Relaxed point defects in SbNbO4 (Pnna)

Each is one defect in a periodic cell, named by the atoms that it adds and removes. Nearby atoms may have rearranged, and its site needn't be the most stable one. Unless it was free, the lattice is the bulk crystal's, which may come from another functional.

Nb in place of one O atom (Nb17O63Sb16, charge -1), loosely relaxed in r2SCAN:
96
Lattice="11.1695 0 0 5.5848 0 -9.988 0 11.8891 0" pbc="T T T"
O 7.732 3.528 -9.98
O 6.591 8.174 -9.852
O 14.428 1.258 -9.782
O 12.138 8.209 -9.775
O 16.331 10.573 -9.784
O 10.609 3.596 -9.715
O 16.132 3.645 -9.714
O 10.696 10.717 -9.649
O 8.974 1.14 -9.546
Nb 16.114 8.816 -8.957
Sb 7.159 0.154 -8.876
Sb 12.782 0.198 -8.938
Nb 10.429 8.986 -8.832
Nb 9.232 3.021 -8.658
Nb 14.732 3.06 -8.65
Sb 12.377 6.012 -8.468
Sb 6.87 5.908 -8.414
O 5.063 6.976 -7.926
O 10.617 7.013 -7.896
O 12.96 2.242 -7.79
O 8.712 4.746 -7.776
O 14.325 4.772 -7.818
O 7.418 2.063 -7.692
O 9.087 9.442 -7.609
O 14.801 9.534 -7.616
Sb 15.285 11.569 -7.469
O 6.304 9.413 -7.426
O 11.904 9.459 -7.432
O 4.561 2.173 -7.205
O 10.193 2.269 -7.167
O 11.603 4.774 -7.056
O 13.468 7.049 -7.113
O 5.903 4.762 -7.04
O 7.834 7.012 -7.017
Sb 4.036 6.031 -6.482
Sb 9.589 6.082 -6.429
Nb 6.524 3.01 -6.268
Nb 12.009 3.021 -6.279
Nb 13.189 8.934 -6.162
Nb 7.637 9.046 -6.207
Sb 9.996 0.129 -6.042
O 7.997 10.81 -5.462
O 11.779 1.062 -5.444
Nb 4.894 0.947 -5.346
O 3.789 8.244 -5.25
O 13.417 10.635 -5.3
O 13.45 3.473 -5.214
O 9.348 8.186 -5.218
O 7.882 3.55 -5.12
O 5.03 3.148 -4.829
O 10.696 3.534 -4.766
O 12.088 8.16 -4.844
O 6.575 8.323 -4.744
O 9.078 1.161 -4.573
O 10.733 10.74 -4.595
O 5.103 10.876 -4.626
O 3.233 1.092 -4.221
Sb 7.301 0.228 -3.962
Sb 12.634 11.841 -3.97
Nb 4.857 9.14 -3.911
Nb 10.379 8.95 -3.795
Nb 9.263 3.098 -3.661
Nb 3.527 3.001 -3.573
Sb 6.759 6.117 -3.49
Sb 12.388 5.983 -3.435
O 3.198 4.888 -2.985
O 8.843 4.849 -2.93
O 5.048 7.104 -2.928
O 10.629 7.071 -2.857
O 7.472 2.332 -2.704
O 1.787 2.506 -2.628
O 3.488 9.534 -2.647
O 9.047 9.45 -2.604
O 11.875 9.49 -2.463
O 6.21 9.5 -2.331
O 10.213 2.344 -2.171
O 4.587 2.449 -2.112
O 6.008 4.826 -2.102
O 2.275 7.097 -2.146
O 7.82 7.078 -2.096
O 11.601 4.872 -1.936
Sb 4 6.117 -1.538
Sb 9.557 6.071 -1.467
Nb 6.436 3.066 -1.289
Nb 2.092 9.077 -1.267
Nb 0.752 3.068 -1.166
Nb 7.569 9.03 -1.189
Sb 9.916 0.087 -1.054
Sb 4.368 0.127 -0.997
O 6.127 1.167 -0.474
O 2.405 10.807 -0.479
O 8.009 10.781 -0.399
O 0.504 1.123 -0.313
O 3.772 8.221 -0.254
O 9.296 8.127 -0.223
O 7.763 3.661 -0.102

Nb in place of one O atom (Nb17O63Sb16, charge -3, atomic moments summing to 1.7 μB), loosely relaxed in r2SCAN:
96
Lattice="11.1695 0 0 5.5848 0 -9.988 0 11.8891 0" pbc="T T T"
O 14.43 1.187 -9.787
O 7.469 3.647 -9.799
O 6.552 8.236 -9.787
O 8.904 1.162 -9.694
O 12.137 8.278 -9.745
O 16.35 10.619 -9.669
O 10.737 10.764 -9.548
Sb 12.776 0.141 -9.046
Nb 14.54 3.151 -8.885
Sb 7.158 0.154 -8.824
Nb 9.067 3.034 -8.792
Nb 16.002 8.903 -8.782
Nb 10.422 8.979 -8.761
Sb 12.44 6.072 -8.481
Sb 6.85 5.883 -8.34
O 14.346 4.856 -7.938
O 10.648 7.054 -7.878
O 13.084 2.286 -7.753
O 8.79 4.798 -7.836
O 5.082 7.032 -7.812
O 7.578 1.973 -7.69
O 4.756 2.393 -7.695
O 14.679 9.496 -7.568
O 9.081 9.469 -7.54
O 10.269 2.302 -7.429
O 6.274 9.485 -7.305
O 11.874 9.485 -7.346
O 11.611 4.777 -7.172
Sb 4.656 0.394 -7.112
O 13.444 7.039 -7.052
O 7.869 7.026 -6.984
O 5.951 4.781 -6.942
Sb 4.041 5.991 -6.463
Sb 9.626 6.056 -6.457
Nb 11.842 2.979 -6.405
Nb 6.388 2.782 -6.275
Nb 13.255 9.013 -6.158
Sb 9.885 0.003 -6.052
Nb 7.631 9.032 -6.136
O 11.695 1.051 -5.528
O 8.073 10.764 -5.354
O 13.257 3.559 -5.165
O 3.793 8.211 -5.217
O 9.351 8.168 -5.172
O 13.399 10.653 -5.216
O 7.766 3.467 -5.117
O 4.838 3.152 -5.032
O 10.569 3.603 -4.952
O 12.144 8.159 -4.78
O 6.599 8.268 -4.688
Nb 5.124 0.995 -4.551
O 9.12 1.152 -4.606
O 10.705 10.696 -4.646
O 5.073 10.833 -4.475
O 3.026 1.127 -4.262
Sb 12.537 0.024 -3.979
Nb 3.311 3.068 -3.776
Nb 9.204 3.116 -3.769
Nb 10.449 8.911 -3.806
Nb 4.832 9.094 -3.841
Sb 7.595 0.185 -3.591
Sb 12.452 6.055 -3.501
Sb 6.819 6.152 -3.513
O 3.285 4.901 -2.985
O 8.889 4.824 -2.886
O 10.703 7.039 -2.908
O 5.097 7.094 -2.905
O 4.837 2.141 -2.597
O 7.621 2.239 -2.636
O 3.507 9.464 -2.569
O 9.156 9.407 -2.533
O 10.366 2.312 -2.396
O 1.984 2.573 -2.384
O 11.896 9.513 -2.432
O 6.281 9.519 -2.323
O 5.984 4.787 -2.218
O 2.304 7.073 -2.093
O 7.823 7.059 -2.066
O 11.604 4.886 -2.036
Sb 9.807 5.901 -1.468
Sb 4.06 6.058 -1.545
Nb 6.252 2.994 -1.445
Nb 11.791 2.965 -1.151
Nb 7.622 8.902 -1.215
Nb 2.037 9.014 -1.187
Sb 9.871 11.809 -1.04
Sb 4.298 11.886 -0.999
O 6.113 1.098 -0.461
O 2.448 10.775 -0.486
O 8.072 10.747 -0.412
O 0.496 1.153 -0.251
O 7.527 3.676 -0.155
O 3.764 8.251 -0.158
O 4.749 3.498 -0.121
O 10.287 3.832 -0.102
O 9.285 8.174 -0.092

Nb in place of one O atom (Nb17O63Sb16, charge +2, atomic moments summing to 0.8 μB), loosely relaxed in r2SCAN:
96
Lattice="11.1695 0 0 5.5848 0 -9.988 0 11.8891 0" pbc="T T T"
O 7.618 3.372 -9.863
O 10.611 3.628 -9.81
O 16.105 3.628 -9.802
O 12.173 8.237 -9.717
O 6.617 8.366 -9.737
O 8.927 1.101 -9.554
O 14.497 1.167 -9.578
O 10.73 10.743 -9.611
O 16.396 10.752 -9.607
Sb 7.101 11.809 -9.2
Sb 12.764 0.214 -8.946
Nb 9.272 3.006 -8.777
Nb 10.381 9 -8.825
Nb 15.974 8.954 -8.765
Nb 14.651 3.211 -8.721
Sb 12.365 6.115 -8.563
Sb 6.867 5.974 -8.466
O 14.323 4.933 -7.967
O 10.596 7.037 -7.951
O 12.881 2.38 -7.86
O 8.737 4.726 -7.894
O 5.114 7.113 -7.826
O 8.988 9.438 -7.658
O 14.63 9.528 -7.623
O 11.783 9.492 -7.338
O 10.115 2.261 -7.216
O 4.411 2.415 -7.186
O 6.271 9.674 -7.204
O 6.039 4.718 -7.147
O 11.537 4.838 -7.123
O 13.381 7.104 -7.112
O 7.86 6.989 -7.049
O 7.006 1.511 -6.882
Sb 3.755 0.495 -6.475
Sb 9.667 5.946 -6.528
Sb 3.93 6.232 -6.426
Nb 11.971 3.087 -6.319
Nb 13.147 9.013 -6.18
Nb 6.419 11.631 -6.248
Nb 6.252 3.146 -6.1
Nb 7.714 8.861 -6.137
Sb 10.043 0.182 -6.02
O 11.771 1.12 -5.457
O 3.768 8.123 -5.318
O 8.013 10.623 -5.254
O 13.554 10.735 -5.348
O 13.392 3.544 -5.241
O 7.8 3.554 -5.153
O 9.4 8.214 -5.207
O 10.616 3.604 -4.852
O 12.155 8.232 -4.757
O 5.289 10.604 -4.797
O 5.025 3.371 -4.701
O 6.603 8.094 -4.736
O 3.248 1.146 -4.568
O 10.818 10.785 -4.572
O 9.09 1.138 -4.518
Sb 12.709 0.025 -3.97
Nb 4.817 9.046 -3.893
Nb 10.421 9.016 -3.768
Sb 7.425 0.241 -3.662
Nb 9.235 3.135 -3.705
Nb 3.45 2.964 -3.589
Sb 6.782 6.163 -3.559
Sb 12.359 6.04 -3.49
O 3.198 4.821 -2.978
O 5.04 7.061 -2.963
O 8.856 4.839 -2.905
O 10.639 7.072 -2.877
O 7.428 2.283 -2.793
O 3.454 9.528 -2.733
O 1.816 2.365 -2.648
O 9.062 9.46 -2.58
O 11.855 9.488 -2.392
O 6.217 9.459 -2.348
O 4.574 2.352 -2.185
O 10.201 2.374 -2.223
O 5.956 4.828 -2.115
O 2.267 7.059 -2.128
O 7.824 7.084 -2.079
O 11.675 4.836 -1.995
Sb 4.055 6.019 -1.571
Sb 9.558 6.111 -1.475
Nb 6.384 3.074 -1.382
Nb 0.7 3.061 -1.219
Nb 2.061 8.916 -1.249
Nb 7.572 9.029 -1.182
Sb 4.404 0.102 -1.01
Sb 9.848 0.068 -1.003
O 2.451 10.774 -0.577
O 6.145 1.172 -0.451
O 0.503 1.089 -0.45
O 8.014 10.782 -0.364
O 3.803 8.243 -0.288
O 7.755 3.618 -0.237
O 9.361 8.23 -0.177

Nb in place of one O atom (Nb17O63Sb16, charge +4, atomic moments summing to 0.7 μB), loosely relaxed in r2SCAN:
96
Lattice="11.1695 0 0 5.5848 0 -9.988 0 11.8891 0" pbc="T T T"
O 7.653 3.38 -9.943
O 10.687 3.611 -9.901
O 16.11 3.581 -9.851
O 12.193 8.18 -9.749
O 10.808 10.725 -9.684
O 9.006 1.13 -9.641
O 14.517 1.111 -9.583
O 6.65 8.363 -9.632
O 16.473 10.782 -9.511
Sb 12.722 0.109 -9.084
Sb 7.145 11.879 -9.125
Nb 9.339 3.007 -8.868
Nb 10.393 8.985 -8.852
Nb 14.655 3.169 -8.741
Sb 12.382 6.153 -8.659
Nb 15.991 8.971 -8.742
Sb 6.867 5.97 -8.52
O 8.762 4.727 -7.987
O 14.37 4.908 -8.012
O 10.614 7.025 -8.019
O 12.94 2.353 -7.815
O 5.133 7.137 -7.812
O 8.966 9.417 -7.773
O 14.665 9.575 -7.574
O 11.771 9.474 -7.395
O 10.105 2.295 -7.282
O 4.431 2.369 -7.198
O 6.03 4.699 -7.235
O 11.529 4.823 -7.202
O 13.39 7.119 -7.172
O 7.859 6.968 -7.086
O 6.335 9.832 -7.082
Sb 14.765 0.488 -6.565
Sb 9.746 5.847 -6.608
Sb 3.916 6.188 -6.494
O 6.651 1.312 -6.308
Nb 11.969 3.084 -6.335
Nb 7.807 8.735 -6.16
Nb 13.15 9.023 -6.23
Nb 6.179 3.208 -6.064
Sb 10.032 0.113 -6.041
Nb 6.279 11.39 -5.801
O 13.462 10.83 -5.486
O 11.739 1.173 -5.442
O 8.167 10.689 -5.425
O 3.735 8.144 -5.281
O 7.771 3.615 -5.181
O 13.354 3.627 -5.247
O 9.407 8.273 -5.202
O 10.579 3.678 -4.913
O 6.572 8.265 -4.798
O 12.173 8.305 -4.773
O 3.236 1.223 -4.708
O 4.975 3.6 -4.737
O 9.086 1.172 -4.606
O 5 10.719 -4.597
O 10.815 10.821 -4.523
Sb 12.694 0.076 -4.005
Nb 9.243 3.119 -3.77
Nb 4.752 8.916 -3.824
Nb 10.491 9.028 -3.714
Nb 3.407 3.004 -3.604
Sb 7.713 0.156 -3.46
Sb 12.395 6.021 -3.49
Sb 6.86 6.062 -3.513
O 7.44 2.195 -2.862
O 3.157 4.826 -2.931
O 8.787 4.827 -2.917
O 5.055 7.044 -2.943
O 10.648 7.062 -2.913
O 1.809 2.346 -2.715
O 3.418 9.458 -2.688
O 9.056 9.441 -2.609
O 6.22 9.478 -2.357
O 4.602 2.342 -2.299
O 10.21 2.362 -2.307
O 11.842 9.48 -2.315
O 6.024 4.785 -2.178
O 11.605 4.819 -2.051
O 2.238 7.039 -2.058
O 7.857 7.059 -2.059
Sb 9.629 6.037 -1.508
Sb 4.023 6.063 -1.52
Nb 6.412 3.032 -1.444
Nb 0.701 3.039 -1.23
Nb 2.058 8.916 -1.153
Nb 7.58 8.975 -1.224
Sb 4.382 0.054 -1.084
Sb 9.931 0.033 -0.978
O 6.172 1.098 -0.573
O 0.558 1.097 -0.477
O 2.474 10.75 -0.477
O 8.05 10.725 -0.389
O 7.785 3.517 -0.276
O 3.83 8.185 -0.344
O 9.393 8.286 -0.141

Nb in place of one O atom (Nb17O63Sb16, charge +6, atomic moments summing to 0.9 μB), loosely relaxed in r2SCAN:
96
Lattice="11.1695 0 0 5.5848 0 -9.988 0 11.8891 0" pbc="T T T"
O 11.947 8.247 -9.963
O 9.159 8.289 -9.983
O 6.448 8.183 -9.875
O 7.362 3.527 -9.759
O 12.965 3.627 -9.783
O 8.757 1.092 -9.574
O 14.365 1.181 -9.646
O 10.692 10.723 -9.635
O 16.288 10.798 -9.621
Sb 12.483 11.789 -9.093
Sb 6.985 0.032 -9.007
Nb 9.154 2.961 -8.765
Nb 14.656 2.997 -8.767
Nb 10.332 8.904 -8.707
Nb 4.918 9.068 -8.69
Sb 6.877 6.204 -8.597
Sb 12.562 5.959 -8.486
O 8.953 4.769 -7.999
O 5.07 2.47 -7.881
O 14.467 4.848 -7.945
O 10.781 7.087 -7.873
O 5.134 7.152 -7.862
O 10.606 2.392 -7.719
O 12.054 9.595 -7.6
O 6.5 9.66 -7.643
O 13.394 2.288 -7.361
O 14.845 9.618 -7.413
O 9.243 9.677 -7.375
O 7.791 2.247 -7.337
O 7.956 7.15 -7.221
O 11.684 4.826 -7.062
O 13.55 7.122 -7.129
O 6.184 5.004 -7.023
Nb 6.376 3.178 -6.582
Sb 9.825 5.865 -6.571
Sb 4.071 6.095 -6.509
Nb 11.945 2.909 -6.295
Nb 7.615 8.883 -6.281
Nb 13.234 9.011 -6.31
Sb 9.58 11.85 -5.999
Sb 3.971 0.273 -5.926
O 11.519 1.168 -5.405
O 4.932 2.467 -5.329
O 8.009 10.63 -5.25
O 13.541 10.782 -5.348
O 10.295 3.622 -5.188
O 9.136 8.161 -5.065
O 6.242 8.556 -5.054
O 13.222 3.651 -4.986
O 3.592 8.188 -5.041
O 11.976 8.348 -4.999
O 8.591 1.245 -4.671
O 7.229 3.511 -4.716
O 10.649 10.743 -4.672
O 5.49 11.836 -4.599
O 2.941 1.107 -4.46
Nb 6.4 1.648 -4.074
Sb 12.365 11.836 -4
Nb 10.438 8.794 -3.887
Nb 9.245 2.943 -3.807
Nb 3.272 2.931 -3.651
Nb 4.749 8.662 -3.641
Sb 7.112 5.757 -3.47
Sb 12.612 5.986 -3.501
Sb 7.588 10.951 -3.307
O 3.334 4.826 -2.973
O 10.728 7.027 -2.984
O 8.857 4.753 -2.907
O 4.995 2.362 -2.809
O 5.1 7.008 -2.839
O 8.986 9.648 -2.708
O 10.472 2.248 -2.635
O 6.393 9.549 -2.63
O 7.563 2.293 -2.474
O 11.829 9.49 -2.455
O 3.574 9.594 -2.495
O 2.092 2.395 -2.347
O 11.671 4.818 -2.128
O 7.974 6.999 -2.076
O 2.354 7.068 -2.085
O 6.067 4.803 -2.048
Sb 4.218 5.804 -1.45
Sb 9.859 5.89 -1.521
Nb 1.978 8.895 -1.277
Nb 6.288 2.946 -1.12
Nb 0.622 3.039 -1.108
Nb 7.714 8.719 -1.097
Sb 9.794 0.089 -0.988
Sb 4.062 11.804 -1.004
O 7.871 10.727 -0.512
O 0.392 1.144 -0.431
O 5.957 1.113 -0.446
O 4.519 3.523 -0.367
O 2.306 10.746 -0.403
O 10.11 3.685 -0.322
O 9.264 8.333 -0.078

Nb in place of one O atom (Nb17O63Sb16, charge -2, atomic moments summing to 0.9 μB), loosely relaxed in r2SCAN:
96
Lattice="11.1695 0 0 5.5848 0 -9.988 0 11.8891 0" pbc="T T T"
O 14.431 1.195 -9.791
O 7.469 3.617 -9.787
O 6.539 8.237 -9.8
O 12.137 8.279 -9.751
O 8.886 1.133 -9.662
O 10.735 10.748 -9.563
O 16.358 10.657 -9.611
Sb 12.769 0.149 -9.056
Nb 14.556 3.154 -8.881
Sb 7.113 0.125 -8.831
Nb 9.059 3.016 -8.795
Nb 16.006 8.914 -8.763
Nb 10.405 8.966 -8.77
Sb 12.444 6.082 -8.479
Sb 6.852 5.884 -8.333
O 14.357 4.847 -7.926
O 10.649 7.054 -7.885
O 13.083 2.299 -7.76
O 8.794 4.784 -7.84
O 5.082 7.027 -7.812
O 4.781 2.379 -7.708
O 7.584 1.967 -7.646
O 9.079 9.476 -7.55
O 14.676 9.479 -7.547
O 10.271 2.283 -7.435
O 6.286 9.472 -7.312
O 11.861 9.479 -7.342
O 11.601 4.777 -7.186
Sb 4.561 0.439 -7.061
O 7.872 7.022 -6.985
O 13.445 7.038 -7.038
O 5.954 4.771 -6.929
Sb 4.049 5.978 -6.463
Sb 9.632 6.043 -6.464
Nb 11.834 2.977 -6.426
Nb 6.403 2.783 -6.274
Nb 13.233 9.014 -6.162
Sb 9.891 0.015 -6.072
Nb 7.64 9.03 -6.131
O 11.696 1.054 -5.536
O 8.074 10.765 -5.344
O 13.231 3.568 -5.169
O 3.799 8.229 -5.178
O 9.357 8.168 -5.182
O 13.396 10.653 -5.22
O 4.788 3.056 -5.102
O 7.74 3.48 -5.098
O 10.551 3.603 -4.962
O 12.151 8.145 -4.771
O 6.599 8.281 -4.691
O 10.707 10.705 -4.653
O 9.111 1.164 -4.626
O 5.059 10.857 -4.533
Nb 5.157 0.942 -4.424
O 3.027 1.129 -4.231
Sb 12.535 0.029 -3.987
Nb 3.284 3.081 -3.793
Nb 9.206 3.118 -3.763
Nb 10.443 8.924 -3.814
Nb 4.835 9.082 -3.832
Sb 7.667 0.154 -3.565
Sb 6.837 6.142 -3.499
Sb 12.425 6.08 -3.525
O 3.319 4.91 -3.033
O 8.88 4.828 -2.884
O 10.689 7.048 -2.913
O 5.112 7.116 -2.891
O 4.882 2.156 -2.699
O 7.643 2.231 -2.615
O 3.539 9.484 -2.551
O 9.151 9.408 -2.55
O 10.372 2.302 -2.403
O 2.007 2.6 -2.373
O 11.903 9.516 -2.439
O 6.304 9.546 -2.341
O 5.984 4.788 -2.208
O 2.306 7.082 -2.122
O 7.84 7.062 -2.053
O 11.606 4.894 -2.039
Sb 4.062 6.049 -1.563
Sb 9.786 5.936 -1.468
Nb 6.281 2.993 -1.429
Nb 11.786 3.001 -1.165
Nb 7.627 8.924 -1.203
Nb 2.028 8.992 -1.193
Sb 9.905 11.838 -1.03
Sb 4.254 11.857 -0.979
O 6.103 1.099 -0.485
O 2.433 10.76 -0.465
O 8.077 10.752 -0.407
O 0.483 1.164 -0.251
O 7.538 3.683 -0.161
O 3.753 8.233 -0.162
O 4.738 3.454 -0.144
O 10.296 3.837 -0.09
O 9.301 8.202 -0.1

Nb in place of one O atom (Nb17O63Sb16, charge -4, atomic moments summing to 2.6 μB), loosely relaxed in r2SCAN:
96
Lattice="11.1695 0 0 5.5848 0 -9.988 0 11.8891 0" pbc="T T T"
O 14.432 1.2 -9.796
O 7.468 3.653 -9.78
O 6.55 8.241 -9.794
O 12.138 8.274 -9.759
O 8.921 1.192 -9.705
O 16.333 10.616 -9.666
O 10.724 10.766 -9.545
Sb 12.784 0.165 -9.034
Nb 14.536 3.172 -8.891
Nb 9.063 3.003 -8.812
Nb 16.008 8.892 -8.79
Nb 10.427 8.981 -8.769
Sb 7.036 0.159 -8.678
Sb 12.435 6.074 -8.484
Sb 6.87 5.864 -8.338
O 14.354 4.863 -7.935
O 10.65 7.047 -7.885
O 13.068 2.296 -7.78
O 8.779 4.792 -7.828
O 5.084 7.031 -7.814
O 7.563 1.947 -7.669
O 4.763 2.42 -7.692
O 14.684 9.497 -7.576
O 9.088 9.444 -7.538
O 10.258 2.304 -7.42
O 11.883 9.479 -7.365
O 6.276 9.478 -7.302
O 11.611 4.781 -7.171
Sb 4.582 0.425 -7.123
O 13.444 7.038 -7.059
O 7.876 7.021 -6.983
O 5.957 4.792 -6.931
Sb 4.05 6 -6.459
Sb 9.629 6.041 -6.462
Nb 11.834 2.977 -6.401
Nb 6.372 2.782 -6.256
Nb 13.263 9.009 -6.166
Nb 7.64 9.03 -6.136
Sb 9.868 11.887 -6.054
O 11.688 1.042 -5.539
O 8.074 10.759 -5.369
O 13.259 3.552 -5.173
O 3.801 8.207 -5.244
O 9.345 8.162 -5.159
O 13.389 10.643 -5.218
O 7.779 3.467 -5.12
O 4.852 3.187 -5.015
O 10.578 3.593 -4.949
O 12.141 8.159 -4.798
O 6.6 8.247 -4.69
O 10.698 10.685 -4.659
O 9.125 1.15 -4.6
Nb 5.133 1.017 -4.505
O 5.064 10.837 -4.493
O 3.001 1.107 -4.295
Sb 12.522 0.018 -3.987
Nb 4.839 9.104 -3.86
Nb 3.306 3.033 -3.779
Nb 9.193 3.124 -3.765
Nb 10.462 8.901 -3.806
Sb 7.587 0.223 -3.563
Sb 12.471 6.026 -3.494
Sb 6.814 6.169 -3.528
O 3.268 4.891 -2.985
O 8.912 4.828 -2.882
O 10.717 7.034 -2.906
O 5.091 7.091 -2.923
O 4.852 2.145 -2.593
O 7.634 2.252 -2.632
O 3.511 9.446 -2.594
O 9.167 9.407 -2.528
O 10.384 2.313 -2.395
O 2.001 2.555 -2.359
O 11.903 9.517 -2.448
O 6.286 9.519 -2.338
O 5.975 4.803 -2.217
O 2.311 7.067 -2.102
O 7.822 7.066 -2.079
O 11.619 4.878 -2.031
Sb 4.067 6.047 -1.558
Sb 9.83 5.895 -1.465
Nb 6.237 3.012 -1.424
Nb 7.627 8.909 -1.224
Nb 2.048 9.021 -1.193
Nb 11.79 2.934 -1.138
Sb 9.863 11.809 -1.042
Sb 4.266 11.885 -0.983
O 6.122 1.112 -0.452
O 2.473 10.754 -0.522
O 8.071 10.751 -0.412
O 0.486 1.154 -0.216
O 7.563 3.703 -0.171
O 3.771 8.248 -0.166
O 4.77 3.535 -0.103
O 10.3 3.84 -0.103
O 9.28 8.168 -0.094

Nb in place of one Sb atom (Nb17O64Sb15, charge +2), loosely relaxed in r2SCAN:
96
Lattice="11.1695 0 0 5.5848 0 -9.988 0 11.8891 0" pbc="T T T"
O 13.066 3.659 -9.982
O 12.089 8.246 -9.955
O 10.296 3.483 -9.919
O 14.85 8.401 -9.926
O 7.444 3.503 -9.795
O 6.527 8.377 -9.779
O 14.347 1.166 -9.678
O 10.789 10.725 -9.671
O 8.812 0.997 -9.487
O 16.321 10.899 -9.473
Sb 12.571 0.005 -9.057
Nb 6.983 0.012 -8.924
Nb 14.657 2.998 -8.785
Nb 10.471 8.889 -8.801
Nb 9.083 2.91 -8.705
Nb 4.889 8.98 -8.711
Sb 6.975 5.947 -8.458
Sb 12.561 5.948 -8.501
O 14.389 4.842 -7.927
O 10.745 7.046 -7.923
O 8.733 4.747 -7.824
O 5.227 7.143 -7.812
O 7.247 1.579 -7.68
O 6.71 10.282 -7.673
O 13.012 2.358 -7.635
O 12.104 9.532 -7.601
O 4.645 2.325 -7.492
O 9.32 9.546 -7.491
O 10.145 2.303 -7.265
O 14.981 9.562 -7.263
O 5.999 4.747 -7.153
O 7.96 7.137 -7.151
O 11.56 4.809 -7.126
O 13.56 7.071 -7.113
Sb 9.763 5.941 -6.541
Sb 4.182 5.953 -6.534
Nb 6.26 2.877 -6.276
Nb 11.904 2.979 -6.263
Nb 13.235 8.917 -6.262
Nb 7.68 9.031 -6.305
Sb 9.81 0.035 -5.959
Sb 4.162 11.861 -5.944
O 11.618 1.132 -5.379
O 13.529 10.753 -5.363
O 5.988 1.098 -5.336
O 7.982 10.789 -5.344
O 7.679 3.419 -5.234
O 6.304 8.461 -5.212
O 9.118 8.398 -5.051
O 4.853 3.496 -5.034
O 13.17 3.594 -5.028
O 11.991 8.302 -4.984
O 10.405 3.675 -4.943
O 3.572 8.188 -4.943
O 3.204 1.129 -4.562
O 10.761 10.765 -4.567
O 8.858 1.104 -4.538
O 5.11 10.782 -4.533
Sb 6.994 0.002 -3.982
Sb 12.565 0.002 -3.998
Nb 4.785 8.94 -3.757
Nb 10.428 8.916 -3.773
Nb 3.52 2.975 -3.741
Nb 9.18 2.951 -3.75
Sb 12.558 5.958 -3.516
Sb 6.969 5.946 -3.423
O 3.235 4.855 -2.97
O 10.721 7.039 -2.966
O 8.785 4.785 -2.882
O 5.174 7.103 -2.869
O 7.484 2.384 -2.625
O 6.467 9.502 -2.607
O 1.936 2.392 -2.511
O 12.004 9.513 -2.481
O 10.323 2.272 -2.414
O 4.68 2.366 -2.412
O 9.28 9.514 -2.412
O 3.632 9.599 -2.414
O 5.979 4.823 -2.086
O 11.627 4.82 -2.099
O 2.323 7.073 -2.094
O 7.97 7.061 -2.084
Sb 9.806 5.908 -1.539
Sb 4.136 5.987 -1.532
Nb 6.331 2.963 -1.29
Nb 7.642 8.93 -1.293
Nb 0.716 2.981 -1.219
Nb 2.066 8.927 -1.221
Sb 9.78 0.004 -0.983
Sb 4.189 11.88 -0.982
O 6.003 1.111 -0.448
O 7.967 10.781 -0.446
O 0.442 1.13 -0.272
O 2.367 10.754 -0.26
O 10.256 3.654 -0.115
O 3.709 8.214 -0.115

Nb in place of one Sb atom (Nb17O64Sb15, charge +1, atomic moments summing to 0.9 μB), loosely relaxed in r2SCAN:
96
Lattice="11.1695 0 0 5.5848 0 -9.988 0 11.8891 0" pbc="T T T"
O 13.051 3.666 -9.966
O 10.279 3.473 -9.916
O 12.098 8.244 -9.945
O 14.864 8.413 -9.93
O 7.45 3.524 -9.823
O 6.519 8.358 -9.808
O 14.342 1.176 -9.686
O 10.795 10.715 -9.672
O 8.81 0.986 -9.467
O 16.323 10.91 -9.459
Sb 12.575 0.006 -9.065
Nb 6.979 0.017 -8.906
Nb 14.659 3.006 -8.788
Nb 10.468 8.883 -8.799
Nb 9.059 2.902 -8.698
Nb 4.908 8.986 -8.707
Sb 6.978 5.946 -8.473
Sb 12.564 5.947 -8.482
O 14.392 4.841 -7.915
O 10.743 7.047 -7.912
O 8.722 4.747 -7.831
O 5.236 7.144 -7.823
O 7.268 1.688 -7.658
O 6.688 10.187 -7.651
O 13.009 2.352 -7.633
O 12.102 9.531 -7.596
O 4.648 2.33 -7.497
O 9.315 9.542 -7.491
O 10.132 2.322 -7.253
O 14.987 9.544 -7.26
O 5.992 4.772 -7.157
O 7.966 7.119 -7.156
O 11.557 4.806 -7.122
O 13.562 7.071 -7.106
Sb 4.22 5.937 -6.536
Sb 9.735 5.954 -6.544
Nb 6.298 2.874 -6.302
Nb 11.902 2.984 -6.264
Nb 13.239 8.909 -6.263
Nb 7.651 9.026 -6.319
Sb 9.809 0.039 -5.957
Sb 4.167 11.86 -5.947
O 11.615 1.131 -5.38
O 13.529 10.75 -5.365
O 5.982 1.093 -5.343
O 7.987 10.783 -5.344
O 7.662 3.472 -5.197
O 6.322 8.406 -5.179
O 4.828 3.497 -5.058
O 9.147 8.38 -5.069
O 13.167 3.609 -5.039
O 11.997 8.288 -4.989
O 10.409 3.672 -4.925
O 3.569 8.193 -4.931
O 3.204 1.122 -4.572
O 8.845 1.114 -4.551
O 10.764 10.768 -4.576
O 5.12 10.769 -4.549
Sb 6.993 0.001 -3.991
Sb 12.565 11.886 -3.999
Nb 3.528 2.976 -3.759
Nb 4.801 8.929 -3.759
Nb 10.427 8.91 -3.783
Nb 9.161 2.965 -3.749
Sb 12.559 5.952 -3.515
Sb 6.969 5.947 -3.403
O 3.234 4.856 -2.977
O 10.723 7.042 -2.965
O 8.785 4.792 -2.87
O 5.176 7.099 -2.86
O 7.476 2.379 -2.608
O 6.473 9.513 -2.594
O 1.924 2.403 -2.542
O 12.017 9.515 -2.505
O 10.295 2.272 -2.41
O 4.68 2.378 -2.416
O 9.277 9.506 -2.425
O 3.658 9.597 -2.412
O 5.979 4.82 -2.074
O 11.615 4.822 -2.103
O 2.334 7.072 -2.102
O 7.971 7.065 -2.072
Sb 9.818 5.913 -1.535
Sb 4.126 5.982 -1.535
Nb 6.318 2.957 -1.274
Nb 7.65 8.938 -1.281
Nb 0.709 2.959 -1.224
Nb 2.073 8.946 -1.224
Sb 9.814 0.036 -0.976
Sb 4.154 11.846 -0.967
O 5.996 1.107 -0.442
O 7.976 10.786 -0.446
O 0.413 1.168 -0.295
O 2.398 10.717 -0.28
O 10.244 3.674 -0.116
O 3.718 8.197 -0.113
